Relaxed crystal structures

NaIr(SO4)2 (C2/m), relaxed in r2SCAN:
{"group": "C2/m", "cell": {"a": 7.972, "b": 5.181, "c": 7.114, "beta": 91.95}, "sites": [["Na", "2a", 0, 0, 0], ["Ir", "2c", 0, 0, 0.5], ["S", "4i", 0.3613, 0, 0.7174], ["O", "4i", 0.2541, 0, 0.5431], ["O", "4i", 0.2767, 0, 0.8924], ["O", "8j", 0.0264, 0.2652, 0.2878]]}

AgSO4 (C2/c), relaxed in r2SCAN:
{"group": "C2/c", "cell": {"a": 8.389, "b": 5.684, "c": 7.295, "beta": 111.15}, "sites": [["Ag", "4c", 0.25, 0.25, 0], ["S", "4e", 0, 0.209, 0.25], ["O", "8f", 0.1044, 0.3694, 0.1765], ["O", "8f", 0.1098, 0.0673, 0.4159]]}

Fe2(SO4)3 (R-3), relaxed in r2SCAN:
{"group": "R-3", "cell": {"a": 8.253, "c": 22.38}, "sites": [["Fe", "6c", 0, 0, 0.1497], ["Fe", "6c", 0, 0, 0.3558], ["S", "18f", 0.2871, -0.003, 0.2492], ["O", "18f", 0.1426, -0.0824, 0.2021], ["O", "18f", 0.2055, 0.0114, 0.3061], ["O", "18f", 0.4376, 0.1863, 0.2329], ["O", "18f", 0.3653, -0.1274, 0.2566]]}

AgSO4 (Ibam), relaxed in r2SCAN:
{"group": "Ibam", "cell": {"a": 4.3, "b": 8.283, "c": 9.202}, "sites": [["Ag", "4c", 0, 0, 0], ["S", "4b", 0.5, 0, 0.25], ["O", "16k", 0.3062, 0.1072, 0.1579]]}

AgSO4 (Ibam), relaxed in HSE06:
{"group": "Ibam", "cell": {"a": 4.275, "b": 9.382, "c": 9.205}, "sites": [["Ag", "4c", 0, 0, 0], ["S", "4b", 0.5, 0, 0.25], ["O", "16k", 0.305, 0.0937, 0.1582]]}

Cu2(SO4)3 (R-3), relaxed in r2SCAN:
{"group": "R-3", "cell": {"a": 8.037, "c": 22.136}, "sites": [["Cu", "6c", 0, 0, 0.1552], ["Cu", "6c", 0, 0, 0.3552], ["S", "18f", 0.2918, 0, 0.2496], ["O", "18f", 0.1368, -0.0959, 0.2038], ["O", "18f", 0.2149, 0.0115, 0.3088], ["O", "18f", 0.4362, 0.1962, 0.2318], ["O", "18f", 0.3832, -0.1196, 0.2551]]}

FeMo(SO4)3 (R-3), relaxed in r2SCAN:
{"group": "R-3", "cell": {"a": 8.344, "c": 22.637}, "sites": [["Fe", "6c", 0, 0, 0.1505], ["Mo", "6c", 0, 0, 0.3561], ["S", "18f", 0.2898, -0.0004, 0.2477], ["O", "18f", 0.1434, -0.0792, 0.2025], ["O", "18f", 0.2123, 0.0092, 0.3054], ["O", "18f", 0.4371, 0.1867, 0.2318], ["O", "18f", 0.3699, -0.1225, 0.2534]]}

FeMo(SO4)3 (R-3), relaxed in HSE06:
{"group": "R-3", "cell": {"a": 8.402, "c": 22.625}, "sites": [["Fe", "6c", 0, 0, 0.1504], ["Mo", "6c", 0, 0, 0.3556], ["S", "18f", 0.291, 0.0011, 0.2479], ["O", "18f", 0.1486, -0.0699, 0.2019], ["O", "18f", 0.2145, 0.0152, 0.3046], ["O", "18f", 0.4428, 0.1838, 0.2323], ["O", "18f", 0.361, -0.1267, 0.2538]]}

PdTc(SO4)3 (R-3), relaxed in r2SCAN:
{"group": "R-3", "cell": {"a": 8.279, "c": 23.051}, "sites": [["Tc", "6c", 0, 0, 0.1572], ["Pd", "6c", 0, 0, 0.3566], ["S", "18f", 0.3026, 0.0053, 0.248], ["O", "18f", 0.1409, -0.0863, 0.2056], ["O", "18f", 0.2366, 0.0252, 0.3042], ["O", "18f", 0.436, 0.1973, 0.2254], ["O", "18f", 0.3923, -0.107, 0.2487]]}

PdRu(SO4)3 (P-1), relaxed in r2SCAN:
{"group": "P-1", "cell": {"a": 8.142, "b": 8.216, "c": 8.965, "alpha": 63.55, "beta": 63.35, "gamma": 60.33}, "sites": [["Pd", "2i", 0.1498, 0.1387, 0.0713], ["Ru", "2i", 0.3397, 0.3453, 0.4731], ["S", "2i", 0.0543, 0.7406, 0.2588], ["S", "2i", 0.2553, 0.5501, 0.7416], ["S", "2i", 0.4581, 0.052, 0.2546], ["O", "2i", 0.0277, 0.7888, 0.0932], ["O", "2i", 0.1425, 0.7508, 0.7489], ["O", "2i", 0.1444, 0.2201, 0.6005], ["O", "2i", 0.1461, 0.8538, 0.2585], ["O", "2i", 0.1777, 0.5255, 0.3071], ["O", "2i", 0.1927, 0.5279, 0.6167], ["O", "2i", 0.2246, 0.4054, 0.909], ["O", "2i", 0.2515, 0.1393, 0.2596], ["O", "2i", 0.4068, 0.9409, 0.9206], ["O", "2i", 0.4723, 0.5149, 0.6672], ["O", "2i", 0.4984, 0.1511, 0.3334], ["O", "2i", 0.499, 0.1605, 0.637]]}

FeMo(SO4)3 (R3), relaxed in r2SCAN:
{"group": "R3", "cell": {"a": 8.358, "c": 22.637}, "sites": [["Fe", "3a", 0, 0, 0.1515], ["Mo", "3a", 0, 0, 0.3554], ["Mo", "3a", 0, 0, -0.1505], ["Fe", "3a", 0, 0, -0.3559], ["S", "9b", 0.2866, -0.0091, 0.2488], ["O", "9b", 0.1441, -0.0808, 0.2023], ["O", "9b", 0.2057, -0.0019, 0.306], ["O", "9b", 0.4333, 0.1821, 0.2351], ["O", "9b", 0.3656, -0.1299, 0.2546], ["S", "9b", -0.2917, -0.0054, -0.25], ["O", "9b", -0.1476, 0.0801, -0.2031], ["O", "9b", -0.2083, -0.0185, -0.3055], ["O", "9b", -0.4378, -0.1901, -0.2322], ["O", "9b", -0.3705, 0.1169, -0.257]]}

VTc(SO4)3 (R3), relaxed in r2SCAN:
{"group": "R3", "cell": {"a": 8.302, "c": 22.469}, "sites": [["Tc", "3a", 0, 0, 0.152], ["V", "3a", 0, 0, 0.3571], ["V", "3a", 0, 0, -0.1514], ["Tc", "3a", 0, 0, -0.3541], ["S", "9b", 0.2876, -0.0023, 0.25], ["O", "9b", 0.1406, -0.0881, 0.2028], ["O", "9b", 0.2055, 0.0072, 0.3064], ["O", "9b", 0.4335, 0.1836, 0.2325], ["O", "9b", 0.3653, -0.1278, 0.2553], ["S", "9b", -0.2914, 0.0013, -0.2488], ["O", "9b", -0.145, 0.0792, -0.2032], ["O", "9b", -0.2136, -0.0092, -0.3074], ["O", "9b", -0.4359, -0.193, -0.2342], ["O", "9b", -0.3743, 0.1194, -0.2545]]}

Mo2(SO4)3 (R-3), relaxed in r2SCAN:
{"group": "R-3", "cell": {"a": 8.433, "c": 22.972}, "sites": [["Mo", "6c", 0, 0, 0.1446], ["Mo", "6c", 0, 0, 0.3481], ["S", "18f", 0.0034, 0.2934, 0.7492], ["O", "18f", 0.0036, 0.7946, 0.1948], ["O", "18f", 0.0399, 0.2132, 0.0885], ["O", "18f", 0.085, 0.2326, 0.7034], ["O", "18f", 0.0864, 0.2352, 0.4005]]}

FeMo(SO4)3 (P21/c), relaxed in r2SCAN:
{"group": "P2_1/n", "cell": {"a": 8.378, "b": 8.734, "c": 11.801, "beta": 90.75}, "sites": [["Fe", "4e", 0.2509, 0.4639, 0.384], ["Mo", "4e", 0.2474, 0.0351, 0.6147], ["S", "4e", 0.4613, 0.2438, 0.0069], ["S", "4e", 0.3881, 0.1171, 0.351], ["S", "4e", 0.3989, 0.3842, 0.6484], ["O", "4e", 0.3186, 0.1703, 0.0522], ["O", "4e", 0.5557, 0.3098, 0.1027], ["O", "4e", 0.4144, 0.3652, 0.9261], ["O", "4e", 0.5578, 0.1332, 0.9442], ["O", "4e", 0.557, 0.1181, 0.391], ["O", "4e", 0.2816, 0.0687, 0.4436], ["O", "4e", 0.3411, 0.2711, 0.3139], ["O", "4e", 0.3722, 0.0068, 0.2579], ["O", "4e", 0.5629, 0.427, 0.6803], ["O", "4e", 0.3685, 0.4106, 0.5275], ["O", "4e", 0.3817, 0.219, 0.6743], ["O", "4e", 0.2843, 0.4767, 0.7144]]}

FeMo(SO4)3 (Pc), relaxed in r2SCAN:
{"group": "Pn", "cell": {"a": 8.422, "b": 8.711, "c": 11.811, "beta": 90.82}, "sites": [["Fe", "2a", 0.2509, 0.215, 0.384], ["Mo", "2a", 0.2455, 0.7836, 0.6152], ["Mo", "2a", 0.7472, 0.2837, 0.6165], ["Fe", "2a", 0.7509, 0.7132, 0.3861], ["S", "2a", 0.4616, 1.0012, 0.0032], ["S", "2a", 0.3951, 0.8692, 0.3567], ["S", "2a", 0.3901, 0.1348, 0.6534], ["S", "2a", 0.5379, 0.506, 0.9899], ["S", "2a", 0.6123, 0.6368, 0.6475], ["S", "2a", 0.5983, 0.3725, 0.3496], ["O", "2a", 0.319, 0.9253, 0.0483], ["O", "2a", 0.5553, 0.0624, 0.1011], ["O", "2a", 0.4106, 0.1258, 0.9277], ["O", "2a", 0.5567, 0.8915, 0.9386], ["O", "2a", 0.5598, 0.8624, 0.399], ["O", "2a", 0.2822, 0.8211, 0.4454], ["O", "2a", 0.3529, 0.0251, 0.3195], ["O", "2a", 0.3787, 0.7609, 0.2612], ["O", "2a", 0.5552, 0.1747, 0.6863], ["O", "2a", 0.3609, 0.1669, 0.5332], ["O", "2a", 0.3756, 0.9681, 0.6757], ["O", "2a", 0.2794, 0.2236, 0.723], ["O", "2a", 0.679, 0.5785, 0.9419], ["O", "2a", 0.4374, 0.4404, 0.8993], ["O", "2a", 0.5876, 0.3868, 0.0721], ["O", "2a", 0.4506, 0.6218, 0.0554], ["O", "2a", 0.442, 0.6337, 0.6128], ["O", "2a", 0.7127, 0.6749, 0.5507], ["O", "2a", 0.6581, 0.4828, 0.69], ["O", "2a", 0.6338, 0.7507, 0.7377], ["O", "2a", 0.4344, 0.3329, 0.3182], ["O", "2a", 0.6237, 0.3433, 0.4712], ["O", "2a", 0.6234, 0.5369, 0.3263], ["O", "2a", 0.7111, 0.2761, 0.2855]]}
